Relaxed structures from a DFT study of these cases:
- a Si dangling bond (backed by two Si and one O) with P in place of the Si near the interface of La-doped HfO2/SiO2 on Si(001)
- a Si dangling bond (backed by two Si and one O) near the interface of La-doped HfO2/SiO2 on Si(001)

They can include metastable forms and reference structures, such as a clean host or a free molecule. Learned potentials proposed many of the starting structures, and made any amorphous part.

A periodic cell (H3Hf29La4O128PSi121), relaxed in HSE06:
286
Lattice="10.8885 0 0 0 10.8885 0 -0.2157 0.2866 38.3443" pbc="T T T"
Si 7.339 1.504 0.161
P 6.512 6.687 0.257
Si 3.586 9.438 0.3
Si 9.204 4.001 0.472
Si 4.34 4.401 0.545
Si 1.628 7.018 0.486
Si 9.937 10.04 0.527
Si 0.674 0.955 0.637
Si 5.524 2.632 1.507
Si 5.342 8.236 1.553
Si 7.935 5.549 1.708
Si 10.868 8.217 1.677
Si 2.511 0.02 1.776
Si 8.234 0.091 1.81
Si 10.72 2.791 1.827
Si 2.764 5.523 1.869
Si 4.023 1.419 2.936
Si 9.415 6.884 2.987
Si 6.72 9.581 2.96
Si 1.298 4.138 3.08
Si 6.704 4.062 3.053
Si 4.063 6.969 3.136
Si 1.25 9.54 3.179
Si 9.423 1.487 3.257
Si 5.349 0.053 4.338
Si 2.683 2.763 4.383
Si 5.383 5.495 4.407
Si 10.784 5.52 4.376
Si 8.074 8.237 4.368
Si 10.805 0.062 4.5
Si 8.035 2.822 4.531
Si 2.648 8.235 4.506
Si 1.324 1.421 5.796
Si 6.667 1.402 5.787
Si 3.995 4.153 5.757
Si 9.454 4.185 5.799
Si 1.254 6.851 5.787
Si 6.758 6.853 5.762
Si 4.026 9.618 5.788
Si 9.414 9.579 5.781
Si 5.331 2.791 7.136
Si 10.817 2.797 7.121
Si 2.627 5.489 7.124
Si 5.38 8.222 7.112
Si 10.795 8.235 7.133
Si 8.063 10.939 7.124
Si 2.671 0.066 7.164
Si 8.107 5.529 7.164
Si 3.994 1.444 8.523
Si 9.435 1.422 8.465
Si 1.278 4.144 8.495
Si 6.722 4.143 8.485
Si 4.003 6.861 8.466
Si 9.458 6.893 8.515
Si 1.286 9.583 8.498
Si 6.723 9.585 8.49
Si 5.388 0.085 9.839
Si 10.823 0.096 9.83
Si 8.055 2.752 9.842
Si 5.361 5.509 9.84
Si 10.828 5.524 9.841
Si 2.649 8.202 9.85
Si 2.609 2.783 9.864
Si 8.083 8.244 9.853
Si 9.454 4.125 11.124
Si 3.991 4.132 11.185
Si 1.307 6.835 11.245
Si 6.731 6.87 11.202
Si 4.027 9.605 11.153
Si 9.445 9.642 11.164
Si 1.263 1.443 11.256
Si 6.691 1.427 11.277
Si 8.092 5.427 12.478
Si 5.383 8.281 12.527
Si 10.805 8.279 12.483
Si 2.698 10.952 12.533
Si 5.251 2.78 12.625
Si 10.76 2.843 12.582
Si 2.665 5.418 12.61
Si 8.127 10.976 12.591
Si 9.477 6.821 13.742
Si 4.042 6.88 13.842
Si 1.29 9.638 13.837
Si 6.686 4.148 13.887
Si 6.763 9.611 13.933
Si 9.417 1.509 13.984
Si 1.291 4.054 14.045
Si 3.895 1.411 14.081
Si 0.308 0.469 15.073
Si 0.228 5.844 15.114
Si 7.927 7.91 15.079
Si 2.474 8.055 15.096
Si 5.621 5.787 15.178
Si 5.613 0.295 15.268
Si 7.758 2.62 15.307
Si 1.978 2.168 15.405
O 1.346 6.96 15.536
O 6.781 6.876 15.629
O 6.688 1.445 15.738
O 8.857 8.364 16.346
H 5.017 5.222 16.411
H 10.792 10.859 16.404
O 3.166 8.592 16.472
O 10.487 5.426 16.552
O 5.049 10.462 16.621
O 8.203 3.423 16.661
O 2.023 2.348 17.072
Si 3.795 9.775 17.359
O 2.658 10.843 17.679
Si 8.912 8.306 17.944
Si 10.521 5.625 18.134
Si 8.131 3.968 18.18
Si 1.914 1.251 18.3
O 7.24 5.313 18.352
O 9.452 9.729 18.424
O 9.886 7.098 18.538
O 7.441 7.975 18.508
O 0.372 0.806 18.598
O 9.615 4.405 18.685
O 1.109 5.594 18.782
O 4.315 9.155 18.762
O 7.497 2.802 19.073
O 5.199 6.707 19.083
Si 6.817 6.632 19.195
Si 10.313 10.671 19.424
O 2.568 1.688 19.707
Si 4.279 7.855 19.746
O 5.702 1.004 19.889
O 2.809 7.218 20.009
O 3.212 4.661 20.13
Si 2.053 5.779 20.082
O 0.327 9.57 20.247
Si 6.557 2.297 20.278
O 9.36 0.568 20.424
O 5.6 3.59 20.673
O 7.288 6.668 20.738
O 2.879 9.882 20.863
O 5.112 8.475 21.014
Hf 4.753 10.604 21.063
O 0.589 3.107 21.261
Si 4.269 4.301 21.304
O 1.063 5.673 21.388
La 9.943 7.422 21.501
Si 1.416 9.782 21.475
O 7.458 2.115 21.614
O 9.502 5.019 21.587
Hf 2.127 1.957 21.66
O 8.482 9.18 21.66
Si 0.055 4.426 21.975
Hf 8.364 0.292 22.106
O 4.907 5.574 22.064
O 1.08 0.304 22.221
O 3.92 0.919 22.347
Hf 6.788 8.31 22.33
O 6.334 10.409 22.327
O 3.471 3.404 22.37
La 7.327 4.633 22.442
O 1.09 8.55 22.42
O 7.822 6.809 23.155
O 9.62 0.575 23.544
O 0.032 4.172 23.558
O 2.651 6.817 23.696
O 10.217 7.456 23.765
O 5.294 8.128 23.828
O 1.962 1.979 23.916
Hf 4.489 6.364 23.919
O 5.795 2.478 24.106
Hf 3.994 1.728 24.233
O 7.556 9.112 24.343
O 6.169 5.098 24.42
Hf 1.162 7.879 24.439
Hf 0.464 0.806 24.516
Hf 8.646 7.484 24.982
O 1.343 9.93 24.955
O 4.173 10.784 25.038
Hf 5.873 9.705 25.3
O 0.796 6.057 25.447
Hf 10.726 4.306 25.521
O 9.005 5.489 25.578
O 10.403 2.157 25.733
Hf 6.019 3.632 25.763
O 4.182 5.893 25.863
O 4.224 2.677 26.188
O 2.235 7.952 26.295
O 9.827 8.477 26.265
O 7.731 2.964 26.407
O 4.811 8.653 26.596
Hf 2.777 9.883 26.582
O 1.935 0.878 26.738
O 6.676 10.874 26.675
O 1.527 4.029 26.8
Hf 2.319 5.961 26.785
O 7.421 7.383 26.815
O 6.325 5.024 27.326
Hf 9.187 1.979 27.443
Hf 5.4 6.843 27.365
O 9.888 4.093 27.531
Hf 8.304 5.447 27.539
Hf 3.227 1.967 27.845
O 9.699 10.911 27.765
Hf 9.025 8.792 28.03
O 4.087 10.874 27.974
O 3.793 5.963 28.301
O 1.086 6.149 28.408
O 1.742 9.561 28.448
Hf 6.169 0.329 28.558
O 9.225 6.807 28.702
O -0.122 2.142 28.803
Hf 0.693 4.06 28.79
O 7.624 1.778 28.947
O 5.054 2.106 29.074
O 7.425 9.589 29.056
O 2.527 3.379 29.151
Hf 0.367 11.061 29.18
O 5.787 7.209 29.315
O 8.037 4.642 29.427
O 10.37 9.161 29.513
O 2.289 0.921 29.595
Hf 1.174 7.728 29.731
O 3.232 8.015 29.849
Hf 3.265 10.034 29.993
Hf 6.714 3.287 30.139
O 5.273 10.198 30.171
Hf 4.141 6.164 30.25
O 5.118 4.423 30.513
O -0.033 4.632 30.649
Hf 6.475 8.608 30.657
O 2.171 5.806 30.836
Hf 9.098 5.891 30.807
O 8.117 7.609 30.929
O -0.167 7.139 31.028
O -0.066 0.538 31.184
La 3.594 2.351 31.152
O 1.514 9.242 31.226
O 6.11 2.016 31.662
O 1.2 2.908 31.767
O 7.879 4.269 31.839
Si 1.348 4.685 31.79
O 5.12 7.415 31.773
O 3.36 10.901 31.876
La 9.788 8.942 32.016
Si 0.068 1.795 32.197
O 9.457 2.341 32.305
O 2.979 4.325 32.503
O 7.277 9.586 32.478
O 9.291 6.549 32.948
Si 8.496 3.393 33.061
O 0.682 5.229 33.149
Hf 2.308 9.716 33.086
Si 6.038 1.972 33.283
Si 4.645 7.438 33.34
O 3.125 7.957 33.391
O 4.825 3.037 33.623
O 0.532 1.337 33.704
O 5.798 0.462 33.809
Si 3.974 4.45 33.771
O 4.788 5.865 33.785
O 7.388 2.575 33.905
Si 10.171 5.601 33.879
O 0.316 9.736 33.89
Si 6.503 9.863 33.884
O 9.342 4.227 34.13
O 5.53 8.565 34.108
O 3.069 10.709 34.639
Si 0.061 11.09 34.792
O 3.187 4.414 35.146
O 7.414 9.896 35.234
O 9.442 0.532 35.284
O 10.544 6.161 35.34
Si 2.635 0.411 36.049
O 2.775 2.024 36.141
O 1.014 11.015 36.098
Si 2.523 3.596 36.348
Si 8.26 10.822 36.256
O 0.972 4.062 36.429
Si 0.091 5.405 36.694
O 7.266 0.984 37.044
O 3.484 10.603 37.257
O 9.053 9.97 37.39
O 9.671 4.988 37.525
O 0.922 6.497 37.522
H 0.792 1.791 37.661
O 3.268 4.045 37.685
O 7.993 3.134 38.226
O 5.157 5.825 38.274
O 2.417 8.456 38.258

A periodic cell (H3Hf29La4O128PSi121, charge -2), relaxed in HSE06:
286
Lattice="10.8885 0 0 0 10.8885 0 -0.2157 0.2866 38.3443" pbc="T T T"
Si 7.339 1.514 0.176
Si 4.264 4.291 0.295
Si 3.621 9.424 0.3
Si 9.183 4.03 0.467
Si 1.672 6.997 0.469
P 7.235 7.419 0.488
Si 9.948 10.024 0.55
Si 0.688 0.955 0.65
Si 5.501 2.653 1.447
Si 5.461 8.272 1.498
Si 7.947 5.659 1.635
Si 0.001 8.187 1.662
Si 2.545 0.028 1.772
Si 8.242 0.086 1.806
Si 10.744 2.829 1.808
Si 2.843 5.48 1.791
Si 4.066 1.433 2.931
Si 6.711 4.117 2.947
Si 9.454 6.85 2.976
Si 4.121 6.971 3.032
Si 6.698 9.629 2.964
Si 1.34 4.179 3.057
Si 1.275 9.533 3.15
Si 9.443 1.508 3.223
Si 2.711 2.785 4.348
Si 8.094 8.25 4.301
Si 5.391 0.118 4.37
Si 5.409 5.517 4.354
Si 10.855 5.553 4.386
Si 2.719 8.241 4.443
Si 10.829 0.073 4.465
Si 8.053 2.885 4.457
Si 4.029 4.18 5.723
Si 6.789 6.874 5.718
Si 9.429 9.587 5.737
Si 1.352 1.437 5.761
Si 6.709 1.479 5.775
Si 9.488 4.21 5.762
Si 1.33 6.881 5.771
Si 4.061 9.637 5.761
Si 2.698 0.08 7.134
Si 8.098 0.084 7.086
Si 5.365 2.841 7.126
Si 10.841 2.814 7.088
Si 2.68 5.514 7.112
Si 8.136 5.553 7.128
Si 5.415 8.239 7.082
Si 10.834 8.262 7.094
Si 9.468 1.441 8.443
Si 4.025 1.468 8.49
Si 1.309 4.165 8.462
Si 6.755 4.184 8.474
Si 4.049 6.883 8.454
Si 9.493 6.917 8.478
Si 1.311 9.608 8.476
Si 6.756 9.613 8.454
Si -0.036 0.119 9.816
Si 5.418 0.108 9.81
Si 2.639 2.804 9.838
Si 8.086 2.776 9.819
Si -0.03 5.546 9.812
Si 5.402 5.543 9.837
Si 2.68 8.224 9.825
Si 8.118 8.27 9.821
Si 9.487 4.149 11.104
Si 4.057 9.63 11.13
Si 9.473 9.663 11.147
Si 1.295 1.467 11.239
Si 4.021 4.154 11.165
Si 1.337 6.856 11.221
Si 6.771 6.903 11.193
Si 6.72 1.449 11.254
Si 8.129 5.452 12.465
Si -0.052 8.299 12.466
Si 5.412 8.309 12.513
Si 2.729 10.973 12.517
Si 8.151 0.109 12.575
Si 5.28 2.8 12.607
Si 10.788 2.867 12.567
Si 2.693 5.439 12.591
Si 9.51 6.846 13.735
Si 4.07 6.902 13.825
Si 1.323 9.655 13.824
Si 6.716 4.169 13.87
Si 6.787 9.636 13.925
Si 9.443 1.531 13.97
Si 1.319 4.076 14.036
Si 3.924 1.432 14.069
Si 0.336 0.488 15.057
Si 0.26 5.867 15.105
Si 7.95 7.93 15.063
Si 2.502 8.071 15.086
Si 5.65 5.808 15.157
Si 5.637 0.318 15.262
Si 7.78 2.637 15.293
Si 2.005 2.186 15.393
O 6.811 6.893 15.631
O 1.377 6.979 15.554
O 6.711 1.466 15.747
H 5.048 5.245 16.395
O 8.868 8.386 16.351
H -0.06 10.884 16.395
O 3.196 8.605 16.474
O 10.512 5.447 16.55
O 5.068 10.494 16.631
O 8.216 3.434 16.666
O 2.043 2.352 17.078
Si 3.819 9.789 17.355
O 2.673 10.841 17.705
Si 8.92 8.32 17.94
Si 10.534 5.643 18.126
Si 8.146 3.979 18.176
Si 1.93 1.258 18.298
O 7.249 5.319 18.369
O 9.453 9.74 18.443
O 9.895 7.114 18.544
O 7.452 7.986 18.52
O 0.387 0.815 18.614
O 9.627 4.426 18.687
O 1.114 5.613 18.796
O 4.336 9.17 18.769
O 7.522 2.818 19.091
O 5.211 6.716 19.097
Si 6.829 6.643 19.2
Si 10.328 10.677 19.431
O 2.576 1.694 19.716
Si 4.29 7.869 19.75
O 5.715 1.018 19.896
O 2.822 7.227 20.021
O 3.223 4.671 20.127
Si 2.062 5.789 20.09
Si 6.576 2.306 20.285
O 0.339 9.569 20.251
O 9.382 0.57 20.445
O 5.612 3.596 20.682
O 7.3 6.68 20.747
O 2.892 9.877 20.874
O 5.121 8.484 21.024
Hf 4.762 10.614 21.063
O 0.593 3.109 21.283
Si 4.274 4.304 21.304
O 1.077 5.673 21.402
La 9.949 7.426 21.493
Si 1.427 9.779 21.48
O 7.472 2.122 21.626
O 9.513 5.027 21.603
Hf 2.133 1.955 21.665
O 8.498 9.185 21.687
Si 0.066 4.431 21.995
Hf 8.384 0.298 22.125
O 4.909 5.578 22.067
O 1.092 0.299 22.226
Hf 6.791 8.321 22.343
O 6.349 10.417 22.317
O 3.927 0.918 22.36
O 3.471 3.409 22.364
La 7.331 4.646 22.439
O 1.095 8.543 22.419
O 7.815 6.811 23.168
O 9.64 0.582 23.566
O 0.03 4.175 23.579
O 2.65 6.805 23.696
O 10.214 7.454 23.768
O 5.296 8.119 23.842
O 1.966 1.98 23.921
Hf 4.489 6.354 23.929
O 5.783 2.462 24.119
Hf 3.991 1.704 24.262
O 6.164 5.085 24.416
Hf 1.162 7.865 24.44
O 7.551 9.116 24.352
Hf 0.483 0.812 24.559
Hf 8.646 7.486 24.992
O 1.343 9.911 24.953
O 4.19 10.758 25.044
Hf 5.873 9.676 25.339
Hf 10.71 4.303 25.547
O 0.782 6.054 25.458
O 8.992 5.495 25.603
O 10.396 2.158 25.759
Hf 6.014 3.626 25.77
O 4.168 5.873 25.866
O 4.227 2.668 26.208
O 2.221 7.934 26.3
O 9.804 8.499 26.268
O 7.718 2.937 26.404
O 4.779 8.631 26.613
Hf 2.763 9.867 26.59
O 1.958 0.885 26.666
O 6.668 10.839 26.72
O 1.503 4.028 26.81
Hf 2.307 5.944 26.801
O 7.4 7.409 26.825
O 6.326 5.027 27.319
Hf 5.38 6.828 27.387
Hf 9.166 1.976 27.471
O 9.87 4.094 27.564
Hf 8.302 5.457 27.572
O 9.668 10.913 27.784
Hf 3.218 1.947 27.862
Hf 8.971 8.8 28.03
O 4.064 10.855 27.983
O 3.78 5.936 28.308
O 1.084 6.134 28.432
O 1.697 9.567 28.424
Hf 6.143 0.318 28.599
O 9.237 6.823 28.684
O -0.135 2.132 28.815
Hf 0.686 4.055 28.836
O 7.599 1.786 28.971
O 5.023 2.084 29.097
O 2.513 3.352 29.146
O 7.404 9.598 29.104
Hf 0.325 11.052 29.227
O 5.75 7.208 29.324
O 7.992 4.664 29.456
O 10.318 9.153 29.511
O 2.251 0.904 29.589
Hf 1.092 7.759 29.704
O 3.151 7.979 29.86
Hf 3.217 10.017 30.006
Hf 6.686 3.285 30.187
O 5.231 10.163 30.183
Hf 4.094 6.149 30.271
O 5.075 4.406 30.541
O -0.082 4.612 30.664
Hf 6.442 8.587 30.698
O 2.188 5.643 30.875
Hf 9.082 5.864 30.859
O 8.094 7.586 30.898
O -0.173 7.131 31.046
O -0.175 0.525 31.19
La 3.556 2.349 31.208
O 1.459 9.293 31.166
O 6.073 1.993 31.682
O 1.141 2.857 31.747
O 5.093 7.377 31.78
O 7.841 4.233 31.861
Si 1.315 4.614 31.863
O 3.316 10.894 31.872
La 9.726 8.925 32.046
Si 0.017 1.757 32.228
O 9.432 2.345 32.378
O 7.237 9.531 32.506
O 2.863 4.215 32.672
O 9.229 6.533 32.937
Si 8.442 3.379 33.117
Hf 2.263 9.69 33.092
O 0.578 5.189 33.161
Si 5.992 1.932 33.313
O 3.071 7.918 33.322
Si 4.591 7.392 33.353
O 4.781 2.992 33.635
O 0.531 1.25 33.689
O 5.754 0.413 33.804
O 4.71 5.819 33.767
O 7.34 2.536 33.931
Si 3.92 4.393 33.898
Si 10.094 5.607 33.92
O 0.268 9.672 33.859
Si 6.463 9.817 33.927
O 5.47 8.529 34.108
O 9.237 4.254 34.182
O 3.026 10.597 34.642
Si 0.013 11.021 34.793
O 9.385 0.489 35.204
O 3.27 4.367 35.33
O 10.48 6.224 35.338
O 7.379 9.865 35.256
O 2.631 1.961 35.934
Si 2.577 0.351 36.043
O 0.961 10.9 36.082
O 0.89 4.082 36.243
Si 8.241 10.812 36.276
Si 2.402 3.496 36.385
Si 0.073 5.425 36.677
O 7.255 0.979 37.035
O 3.461 10.622 37.245
O 9.125 10.017 37.361
O 9.67 4.99 37.504
O 0.953 6.483 37.483
H 0.792 1.742 37.646
O 4.894 5.496 37.735
O 2.874 3.651 37.89
O 8.033 3.114 38.21
O 2.419 8.473 38.233

A periodic cell (H3Hf29La4O128PSi121, charge -1, net moment 1 μB), relaxed in HSE06:
286
Lattice="10.8885 0 0 0 10.8885 0 -0.2157 0.2866 38.3443" pbc="T T T"
Si 7.339 1.507 0.179
P 6.516 6.688 0.28
Si 3.587 9.435 0.324
Si 9.205 3.997 0.49
Si 1.627 7.022 0.504
Si 9.941 10.044 0.548
Si 4.345 4.403 0.564
Si 0.68 0.953 0.665
Si 5.525 2.632 1.525
Si 5.343 8.234 1.573
Si 7.939 5.545 1.726
Si 10.868 8.218 1.695
Si 2.515 0.014 1.8
Si 8.233 0.093 1.823
Si 10.721 2.791 1.845
Si 2.763 5.523 1.881
Si 4.028 1.416 2.956
Si 9.417 6.882 3.005
Si 6.721 9.581 2.978
Si 1.3 4.138 3.099
Si 6.708 4.059 3.071
Si 4.063 6.965 3.155
Si 1.252 9.535 3.2
Si 9.423 1.487 3.275
Si 5.352 0.052 4.354
Si 2.686 2.761 4.395
Si 5.385 5.492 4.418
Si 10.786 5.521 4.391
Si 8.077 8.236 4.38
Si 10.807 0.06 4.509
Si 8.036 2.822 4.546
Si 2.652 8.229 4.522
Si 1.325 1.419 5.807
Si 6.669 1.402 5.803
Si 3.998 4.151 5.769
Si 9.455 4.187 5.812
Si 1.257 6.85 5.802
Si 6.759 6.852 5.772
Si 4.027 9.617 5.801
Si 9.417 9.578 5.792
Si 5.332 2.792 7.14
Si 10.819 2.796 7.122
Si 2.63 5.487 7.127
Si 5.382 8.221 7.113
Si 10.796 8.236 7.136
Si 8.066 10.938 7.126
Si 2.671 0.066 7.168
Si 8.107 5.532 7.168
Si 3.995 1.444 8.526
Si 9.437 1.422 8.465
Si 1.281 4.141 8.495
Si 6.724 4.144 8.487
Si 4.005 6.861 8.466
Si 9.46 6.895 8.518
Si 1.288 9.583 8.502
Si 6.727 9.582 8.49
Si 5.391 0.084 9.827
Si 10.826 0.1 9.822
Si 8.056 2.75 9.831
Si -0.055 5.525 9.829
Si 5.365 5.513 9.831
Si 2.65 8.199 9.838
Si 8.085 8.245 9.844
Si 2.608 2.78 9.856
Si 9.457 4.126 11.108
Si 4.028 9.605 11.139
Si 3.992 4.133 11.17
Si 1.31 6.834 11.235
Si 6.733 6.873 11.194
Si 9.446 9.645 11.152
Si 1.264 1.445 11.25
Si 6.693 1.427 11.265
Si 8.096 5.428 12.454
Si 5.383 8.283 12.507
Si 10.81 8.282 12.461
Si 2.701 10.953 12.511
Si 5.253 2.779 12.601
Si 10.76 2.847 12.562
Si 2.668 5.419 12.59
Si 8.127 10.978 12.572
Si 9.481 6.825 13.719
Si 4.045 6.881 13.824
Si 1.299 9.635 13.819
Si 6.689 4.148 13.861
Si 6.762 9.613 13.914
Si 9.417 1.513 13.964
Si 1.293 4.056 14.025
Si 3.895 1.414 14.057
Si 0.313 0.472 15.044
Si 7.924 7.908 15.05
Si 5.627 5.787 15.15
Si 0.233 5.85 15.087
Si 2.476 8.051 15.079
Si 5.613 0.301 15.244
Si 7.756 2.618 15.28
Si 1.98 2.169 15.373
O 1.348 6.961 15.542
O 6.787 6.872 15.624
O 6.687 1.448 15.735
O 8.849 8.365 16.332
H 5.026 5.219 16.385
H -0.087 10.868 16.38
O 10.482 5.432 16.531
O 3.167 8.587 16.468
O 8.2 3.421 16.647
O 5.042 10.477 16.61
O 2.026 2.343 17.056
Si 3.794 9.777 17.338
O 2.651 10.83 17.693
Si 8.909 8.306 17.921
Si 10.517 5.629 18.107
Si 8.133 3.969 18.155
Si 1.912 1.253 18.277
O 7.241 5.313 18.351
O 9.448 9.727 18.416
O 9.882 7.101 18.53
O 7.443 7.98 18.51
O 0.371 0.813 18.603
O 9.614 4.412 18.673
O 1.102 5.599 18.77
O 4.319 9.169 18.757
O 7.502 2.811 19.068
O 5.199 6.707 19.075
Si 6.818 6.634 19.181
Si 10.305 10.674 19.407
O 2.563 1.695 19.694
Si 4.277 7.858 19.725
O 5.695 1.015 19.877
O 2.807 7.223 19.994
O 3.204 4.665 20.117
Si 2.048 5.786 20.062
O 0.309 9.574 20.25
Si 6.553 2.307 20.26
O 9.346 0.567 20.409
O 5.597 3.601 20.66
O 7.28 6.671 20.733
O 2.862 9.896 20.856
O 5.098 8.475 21.006
Hf 4.742 10.602 21.032
O 0.589 3.113 21.263
Si 4.262 4.307 21.288
O 1.063 5.683 21.376
La 9.94 7.429 21.473
Si 1.402 9.791 21.47
Hf 2.129 1.959 21.636
O 7.447 2.123 21.604
O 9.503 5.027 21.592
O 8.475 9.178 21.66
Si 0.061 4.437 21.97
Hf 8.347 0.296 22.085
O 4.891 5.582 22.054
O 1.067 0.315 22.22
O 3.917 0.914 22.335
Hf 6.776 8.31 22.316
O 6.324 10.407 22.301
O 3.471 3.402 22.355
La 7.319 4.643 22.417
O 1.083 8.562 22.421
O 7.799 6.808 23.156
O 9.601 0.583 23.527
O 0.049 4.187 23.555
O 2.638 6.824 23.704
O 10.207 7.457 23.75
O 5.285 8.13 23.823
O 1.963 1.98 23.914
Hf 4.479 6.366 23.912
O 5.8 2.453 24.107
Hf 3.992 1.719 24.217
O 7.547 9.115 24.34
O 6.147 5.08 24.403
Hf 1.146 7.891 24.437
Hf 0.45 0.812 24.483
Hf 8.639 7.485 24.971
O 1.329 9.946 24.956
O 4.163 10.781 25.038
Hf 5.866 9.702 25.299
Hf 10.726 4.314 25.515
O 0.781 6.073 25.454
O 8.998 5.488 25.571
O 10.405 2.16 25.72
Hf 6.02 3.62 25.752
O 4.177 5.907 25.86
O 4.223 2.673 26.183
O 2.225 7.965 26.292
O 9.825 8.477 26.254
O 7.734 2.96 26.403
O 4.81 8.651 26.597
Hf 2.774 9.892 26.585
O 6.674 10.87 26.674
O 1.931 0.875 26.774
O 1.526 4.044 26.792
Hf 2.315 5.976 26.78
O 7.419 7.381 26.808
O 6.323 5.021 27.313
Hf 9.194 1.98 27.436
Hf 5.4 6.841 27.362
O 9.89 4.096 27.527
Hf 8.302 5.447 27.534
O 9.704 10.912 27.759
Hf 3.24 1.965 27.851
Hf 9.032 8.791 28.025
O 4.097 10.872 27.975
O 3.792 5.965 28.299
O 1.089 6.155 28.408
O 1.753 9.559 28.456
Hf 6.176 0.324 28.558
O 9.225 6.809 28.694
O -0.115 2.146 28.796
Hf 0.699 4.064 28.784
O 7.631 1.776 28.943
O 5.063 2.103 29.076
O 2.532 3.381 29.146
O 7.431 9.584 29.054
Hf 0.379 11.064 29.169
O 5.792 7.206 29.314
O 8.037 4.645 29.424
O 10.379 9.162 29.505
O 2.301 0.922 29.603
Hf 1.183 7.731 29.739
O 3.243 8.014 29.853
Hf 3.27 10.033 30.005
Hf 6.721 3.284 30.14
O 5.28 10.195 30.175
Hf 4.146 6.163 30.25
O 5.124 4.421 30.507
O -0.027 4.632 30.643
Hf 6.481 8.604 30.661
O 2.175 5.807 30.835
Hf 9.103 5.887 30.812
O 8.123 7.605 30.929
O -0.166 7.14 31.026
O -0.06 0.537 31.171
La 3.599 2.35 31.16
O 1.523 9.24 31.232
O 6.115 2.013 31.66
O 1.202 2.906 31.765
O 7.886 4.264 31.835
Si 1.354 4.683 31.79
O 5.128 7.409 31.774
O 3.365 10.903 31.884
La 9.795 8.94 32.023
Si 0.071 1.789 32.192
O 9.458 2.333 32.294
O 2.985 4.324 32.497
O 7.286 9.58 32.481
O 9.298 6.539 32.948
Si 8.503 3.385 33.057
O 0.688 5.23 33.146
Hf 2.316 9.719 33.105
Si 6.042 1.967 33.283
Si 4.652 7.433 33.343
O 3.134 7.956 33.39
O 4.826 3.032 33.615
O 0.533 1.328 33.696
O 5.803 0.456 33.803
Si 3.974 4.445 33.776
O 4.791 5.859 33.782
O 7.392 2.573 33.901
Si 10.179 5.595 33.886
O 0.32 9.734 33.889
Si 6.515 9.859 33.892
O 9.354 4.215 34.122
O 5.54 8.56 34.106
O 3.07 10.706 34.653
Si 0.06 11.089 34.797
O 3.181 4.406 35.141
O 7.421 9.898 35.239
O 9.439 0.53 35.275
O 10.547 6.151 35.346
Si 2.636 0.41 36.069
O 2.775 2.024 36.135
O 1.013 11.016 36.096
Si 8.264 10.826 36.273
Si 2.528 3.596 36.363
O 0.98 4.068 36.437
Si 0.093 5.407 36.715
O 7.268 0.987 37.048
O 3.482 10.601 37.269
O 9.069 9.978 37.394
O 9.671 4.982 37.532
O 0.919 6.508 37.527
H 0.805 1.779 37.686
O 3.291 4.047 37.683
O 7.999 3.132 38.227
O 5.162 5.825 38.284
O 2.415 8.458 38.262
